Relaxed surfaces of Co3Mn10N13 (C2/m)

Miller indices refer to the conventional cell with roughly a = 9.3 Å, b = 4.1 Å, c = 12.1 Å, beta = 94.4°. A slab's termination, or an adsorbate's site, needn't be the most stable one. Unless it was free, the lattice is the bulk crystal's, which may come from another functional.

A (20-1) slab (12 Co, 40 Mn and 52 N atoms, net moment 4 μB), relaxed in r2SCAN with the first 52 atoms held:
104
Lattice="4.1442 0 0 2.0721 12.4912 0 0 0 31.6666" pbc="T T F"
Co 2.072 9.819 11.572
N 4.144 9.819 11.572
N 2.072 7.803 11.92
Mn 4.144 7.801 11.915
Co 2.072 5.779 12.252
N 4.144 5.772 12.257
N 2.072 3.756 12.578
Mn 4.144 3.757 12.593
Mn 2.072 1.714 12.89
N 4.144 1.718 12.958
N 4.144 12.182 13.248
Mn 2.072 12.19 13.301
N 2.072 10.166 13.648
Mn 4.144 10.159 13.591
N 4.144 8.134 13.929
Mn 2.072 8.142 13.986
N 2.072 6.119 14.329
Mn 4.144 6.111 14.275
N 4.144 4.091 14.619
Mn 2.072 4.095 14.687
N 2.072 2.054 14.999
Mn 4.144 2.052 14.983
Co 2.072 0.03 15.325
N 4.144 0.038 15.32
Mn 2.072 10.5 15.662
N 4.144 10.497 15.657
N 2.072 8.482 16.005
Co 4.144 8.482 16.005
Mn 2.072 6.464 16.347
N 4.144 6.467 16.352
N 2.072 4.436 16.689
Co 4.144 4.443 16.684
Mn 2.072 2.421 17.026
N 4.144 2.419 17.01
Mn 4.144 0.378 17.322
N 2.072 0.382 17.39
N 2.072 10.845 17.68
Mn 4.144 10.854 17.734
Mn 2.072 8.822 18.023
N 4.144 8.83 18.08
N 2.072 6.798 18.361
Mn 4.144 6.806 18.418
Mn 2.072 4.774 18.708
N 4.144 4.783 18.761
N 2.072 2.755 19.051
Mn 4.144 2.759 19.119
Mn 2.072 0.716 19.416
N 4.144 0.717 19.431
Co 2.072 11.185 19.757
N 4.144 11.192 19.752
N 2.072 9.161 20.089
Mn 4.144 9.164 20.094
Co 4.144 10.838 7.186
N 2.072 10.987 7.179
Mn 2.072 9.066 7.5
N 4.144 8.964 7.601
N 2.072 7.058 7.918
Co 4.144 7.057 7.87
Mn 2.072 5.088 8.153
N 4.144 5.101 8.232
N 2.072 3.072 8.542
Mn 4.144 3.062 8.461
Mn 2.072 1.078 8.886
N 4.144 1.077 8.913
Mn 2.072 11.538 9.047
N 4.144 11.545 9.182
Mn 4.144 9.449 9.573
N 2.072 9.485 9.594
Mn 2.072 7.442 9.855
N 4.144 7.443 9.963
N 2.072 5.44 10.29
Mn 4.144 5.417 10.261
Mn 2.072 3.397 10.566
N 4.144 3.394 10.625
N 2.072 1.384 10.93
Co 4.144 1.377 10.88
N 2.072 11.845 11.212
Mn 4.144 11.843 11.21
Co 2.072 7.142 20.477
N 4.144 7.141 20.456
N 2.072 5.124 20.711
Mn 4.144 5.143 20.764
Co 2.072 3.112 21.121
N 4.144 3.106 21.068
N 2.072 1.086 21.382
Mn 4.144 1.088 21.433
N 2.072 11.54 21.726
Mn 4.144 11.549 21.747
Mn 2.072 9.534 22.123
N 4.144 9.512 22.051
N 2.072 7.449 22.565
Mn 4.144 7.456 22.571
N 4.144 5.42 22.755
Mn 2.072 5.421 22.851
N 2.072 3.428 23.133
Mn 4.144 3.432 23.106
N 4.144 1.441 23.452
Mn 2.072 1.454 23.528
Mn 2.072 11.944 23.848
N 4.144 11.921 23.774
N 2.072 10.006 24.125
Co 4.144 9.926 24.184
N 4.144 8.032 24.475
Mn 2.072 8.107 24.516

A (20-1) slab (12 Co, 40 Mn and 52 N atoms, net moment 5.1 μB), relaxed in r2SCAN with the first 52 atoms held:
104
Lattice="4.1442 0 0 2.0721 12.4912 0 0 0 31.6772" pbc="T T F"
Mn 2.072 2.018 11.578
N 4.144 2.015 11.572
Co 0 0 11.92
N 2.072 0 11.92
N 2.072 10.476 12.268
Mn 4.144 10.473 12.263
N 4.144 8.445 12.604
Co 2.072 8.452 12.6
N 2.072 6.428 12.926
Mn 4.144 6.43 12.941
Mn 2.072 4.387 13.238
N 4.144 4.391 13.306
N 2.072 2.363 13.596
Mn 4.144 2.372 13.649
Mn 2.072 0.34 13.938
N 4.144 0.348 13.995
Mn 2.072 10.815 14.334
N 4.144 10.807 14.277
Mn 4.144 8.783 14.623
N 2.072 8.792 14.676
Mn 2.072 6.768 15.035
N 4.144 6.764 14.967
N 2.072 4.726 15.347
Mn 4.144 4.725 15.331
Co 2.072 2.703 15.673
N 4.144 2.71 15.668
N 2.072 0.679 16.005
Mn 4.144 0.681 16.01
N 2.072 11.155 16.352
Co 4.144 11.155 16.352
Mn 2.072 9.137 16.695
N 4.144 9.14 16.7
N 2.072 7.108 17.037
Co 4.144 7.115 17.032
Mn 2.072 5.094 17.373
N 4.144 5.092 17.358
N 2.072 3.055 17.738
Mn 4.144 3.051 17.67
N 4.144 1.027 18.028
Mn 2.072 1.035 18.081
Mn 2.072 11.495 18.371
N 4.144 11.503 18.428
N 2.072 9.471 18.709
Mn 4.144 9.478 18.766
Mn 2.072 7.447 19.055
N 4.144 7.455 19.109
N 2.072 5.427 19.399
Mn 4.144 5.432 19.467
Mn 2.072 3.388 19.763
N 4.144 3.39 19.779
N 2.072 1.374 20.1
Co 4.144 1.367 20.105
N 2.072 3.15 7.191
Mn 4.144 3.065 7.157
Co 2.072 1.264 7.49
N 4.144 1.168 7.556
Mn 2.072 11.701 7.831
N 4.144 11.763 7.934
Co 4.144 9.757 8.149
N 2.072 9.749 8.214
Mn 2.072 7.777 8.486
N 4.144 7.768 8.562
Mn 4.144 5.762 8.798
N 2.072 5.778 8.906
Mn 2.072 3.742 9.096
N 4.144 3.742 9.099
Mn 4.144 1.649 9.545
N 2.072 1.68 9.621
N 2.072 12.138 9.947
Mn 4.144 12.143 9.917
Mn 2.072 10.103 10.226
N 4.144 10.119 10.308
N 2.072 8.095 10.631
Mn 4.144 8.08 10.607
Mn 2.072 6.052 10.902
N 4.144 6.067 10.96
Co 4.144 4.045 11.204
N 2.072 4.051 11.208
N 2.072 11.825 20.453
Mn 4.144 11.828 20.455
N 4.144 9.81 20.736
Co 2.072 9.811 20.79
N 2.072 7.801 21.044
Mn 4.144 7.802 21.099
N 4.144 5.768 21.411
Co 2.072 5.788 21.46
N 2.072 3.761 21.719
Mn 4.144 3.747 21.783
Mn 2.072 1.746 22.091
N 4.144 1.695 22.077
N 4.144 12.135 22.478
Mn 2.072 12.142 22.608
N 2.072 10.119 22.745
Mn 4.144 10.121 22.778
N 4.144 8.125 23.114
Mn 2.072 8.137 23.18
Mn 4.144 6.124 23.448
N 2.072 6.133 23.468
N 4.144 4.134 23.781
Mn 2.072 4.177 23.861
N 2.072 2.187 24.107
Mn 4.144 2.092 24.186
N 4.144 0.174 24.488
Co 2.072 0.29 24.478

A (20-3) slab (12 Co, 40 Mn and 52 N atoms, net moment 3.7 μB), relaxed in r2SCAN with the first 44 atoms held:
104
Lattice="4.1442 0 0 2.0721 17.5648 0 0 0 28.1229" pbc="T T F"
Mn 2.072 17.297 11.466
N 4.144 17.266 11.527
Mn 4.144 6.219 11.729
N 2.072 6.199 11.779
N 2.072 12.699 11.983
Mn 4.144 12.699 11.989
Mn 2.072 1.645 12.241
N 4.144 1.652 12.227
Mn 2.072 8.118 12.504
N 4.144 8.14 12.451
Co 2.072 14.614 12.718
N 4.144 14.623 12.718
N 2.072 3.554 12.967
Co 4.144 3.563 12.967
N 2.072 10.037 13.234
Mn 4.144 10.059 13.181
Mn 4.144 16.532 13.444
N 2.072 16.525 13.458
Mn 2.072 5.478 13.696
N 4.144 5.478 13.702
N 4.144 11.978 13.906
Mn 2.072 11.958 13.956
N 2.072 0.911 14.158
Mn 4.144 0.88 14.219
N 2.072 7.393 14.419
Co 4.144 7.393 14.419
Mn 4.144 13.906 14.618
N 2.072 13.875 14.679
Mn 2.072 2.828 14.881
N 4.144 2.808 14.931
Mn 2.072 9.308 15.141
N 4.144 9.308 15.135
Mn 2.072 15.82 15.393
N 4.144 15.826 15.379
N 2.072 4.75 15.603
Mn 4.144 4.727 15.656
N 2.072 11.232 15.87
Co 4.144 11.224 15.87
Co 2.072 0.172 16.119
N 4.144 0.164 16.119
Mn 2.072 6.668 16.333
N 4.144 6.646 16.386
Mn 2.072 13.141 16.596
N 4.144 13.135 16.61
Mn 2.072 5.948 7.276
N 4.144 5.902 7.254
Mn 4.144 7.742 7.964
N 2.072 7.783 7.983
N 2.072 14.291 8.186
Co 4.144 14.445 8.213
Mn 2.072 9.668 8.621
N 4.144 9.636 8.677
Mn 2.072 16.128 8.84
N 4.144 16.206 8.962
Mn 4.144 5.138 9.06
N 2.072 5.155 9.128
N 2.072 11.515 9.424
Mn 4.144 11.509 9.385
N 4.144 0.447 9.64
Co 2.072 0.46 9.597
Co 2.072 6.994 9.834
N 4.144 7.02 9.905
Mn 2.072 13.445 9.932
N 4.144 13.414 10.071
Mn 4.144 2.34 10.243
N 2.072 2.294 10.349
N 2.072 8.866 10.641
Mn 4.144 8.891 10.585
N 2.072 15.348 10.847
Mn 4.144 15.378 10.821
Mn 2.072 4.241 10.948
N 4.144 4.283 10.883
Co 2.072 10.799 11.269
N 4.144 10.786 11.33
N 2.072 2.104 16.759
Mn 4.144 2.063 16.81
N 2.072 8.607 17.141
Mn 4.144 8.602 17.203
N 2.072 15.11 17.248
Mn 4.144 15.047 17.341
Co 2.072 3.969 17.548
N 4.144 3.991 17.504
N 4.144 10.532 17.735
Mn 2.072 10.535 17.785
Mn 2.072 17.011 18.141
N 4.144 17.02 18.112
N 2.072 5.86 18.156
Mn 4.144 5.879 18.221
N 2.072 12.42 18.486
Mn 4.144 12.368 18.564
N 4.144 1.381 18.7
Mn 2.072 1.367 18.794
Co 2.072 7.739 19.026
N 4.144 7.739 18.957
N 4.144 14.228 19.209
Co 2.072 14.31 19.279
N 2.072 3.261 19.438
Mn 4.144 3.256 19.436
Mn 4.144 16.025 19.944
N 2.072 16.117 19.905
N 4.144 5.134 20.134
Mn 2.072 5.15 20.208
Mn 4.144 7.001 20.743
N 2.072 7.019 20.822

A (001) slab (6 Co, 20 Mn and 26 N atoms), relaxed in r2SCAN with the first 20 atoms held:
52
Lattice="4.1442 0 0 0 9.2587 0 0 0 25.3352" pbc="T T F"
N 2.072 0.922 10.845
Mn 0 0.971 10.821
N 0 5.552 10.845
Mn 2.072 5.6 10.821
Mn 0 3.719 11.758
N 2.072 3.715 11.762
N 0 8.344 11.762
Mn 2.072 8.348 11.758
Mn 2.072 1.834 12.683
N 0 1.887 12.659
Mn 0 6.463 12.683
N 2.072 6.516 12.659
Co 0 0 13.591
N 2.072 0 13.591
N 0 4.629 13.591
Co 2.072 4.629 13.591
N 2.072 2.743 14.523
Mn 0 2.795 14.5
N 0 7.372 14.523
Mn 2.072 7.425 14.5
N 0 3.607 7.249
Mn 2.072 3.652 7.247
N 2.072 8.236 7.249
Mn 0 8.281 7.247
Mn 0 1.902 8.149
Mn 2.072 6.532 8.149
N 2.072 1.859 8.203
N 0 6.489 8.203
Mn 0 4.627 8.935
Mn 2.072 9.256 8.935
N 0 0.046 9.006
N 2.072 4.675 9.006
Co 2.072 2.797 9.926
Co 0 7.426 9.926
N 0 2.83 9.972
N 2.072 7.46 9.972
N 0 0.908 15.345
N 2.072 5.538 15.345
Mn 2.072 0.917 15.385
Mn 0 5.547 15.385
N 0 3.693 16.355
N 2.072 8.322 16.355
Mn 2.072 3.681 16.478
Mn 0 8.311 16.478
Co 0 1.82 17.229
N 2.072 1.859 17.153
Co 2.072 6.449 17.229
N 0 6.488 17.153
N 0 0.127 18.099
Mn 2.072 0.14 18.066
Mn 0 4.77 18.066
N 2.072 4.756 18.099
